Relaxed point defects in TiFe (Pm-3m)

Each is one defect in a periodic cell, named by the atoms that it adds and removes. Nearby atoms may have rearranged, and its site needn't be the most stable one. Unless it was free, the lattice is the bulk crystal's, which may come from another functional.

Y in place of one Ti atom (Fe32Ti31Y), relaxed in r2SCAN:
64
Lattice="5.8757 -5.8757 -5.8757 5.8757 5.8757 -5.8757 5.8757 5.8757 5.8757" pbc="T T T"
Ti 8.815 0.002 -8.81
Fe 7.348 -1.456 -7.343
Fe 7.348 1.46 -7.343
Fe 10.287 1.47 -7.333
Ti 5.88 -2.883 -5.874
Ti 5.88 0.002 -5.874
Ti 8.818 0.002 -5.874
Ti 5.88 2.887 -5.874
Ti 8.82 2.938 -5.874
Ti 11.756 2.94 -5.874
Fe 4.411 -1.456 -4.406
Fe 7.348 -1.456 -4.406
Fe 4.411 1.461 -4.406
Fe 7.348 1.46 -4.406
Fe 10.287 1.47 -4.416
Fe 10.297 4.41 -4.406
Fe 13.214 4.41 -4.406
Fe 4.355 -4.349 -4.349
Fe 4.355 4.353 -4.35
Fe 7.405 4.353 -4.349
Ti 2.941 -2.936 -2.937
Ti 5.879 -2.933 -2.934
Ti 2.944 0.002 -2.939
Ti 5.88 0.002 -2.936
Ti 8.815 0.002 -2.939
Ti 2.941 2.94 -2.937
Ti 5.879 2.938 -2.934
Ti 8.817 2.94 -2.937
Ti 11.755 2.943 -2.939
Ti 5.88 5.878 -2.883
Ti 8.82 5.878 -2.934
Ti 11.756 5.878 -2.936
Fe 1.529 -1.523 -1.524
Fe 4.421 -1.466 -1.467
Fe 7.338 -1.466 -1.467
Fe 1.529 1.527 -1.524
Fe 4.421 1.471 -1.467
Fe 7.338 1.47 -1.467
Fe 10.23 1.527 -1.523
Fe 4.411 4.41 -1.457
Fe 7.348 4.41 -1.457
Fe 10.287 4.419 -1.467
Fe 7.348 7.346 -1.457
Fe 10.287 7.336 -1.467
Y 0.004 0.002 0.001
Ti 2.995 0.002 0.001
Ti 5.879 0.002 0.002
Ti 8.764 0.002 0.001
Ti 2.945 2.943 0.001
Ti 5.88 2.94 0.001
Ti 8.815 2.943 0.001
Ti 5.88 5.878 0.001
Ti 8.818 5.878 0.002
Ti 8.815 8.813 0.001
Fe 1.529 1.527 1.527
Fe 4.421 1.471 1.47
Fe 7.338 1.47 1.47
Fe 4.411 4.41 1.46
Fe 7.348 4.41 1.46
Fe 7.348 7.346 1.46
Ti 2.941 2.94 2.939
Ti 5.879 2.938 2.937
Ti 5.88 5.878 2.886
Fe 4.355 4.353 4.352
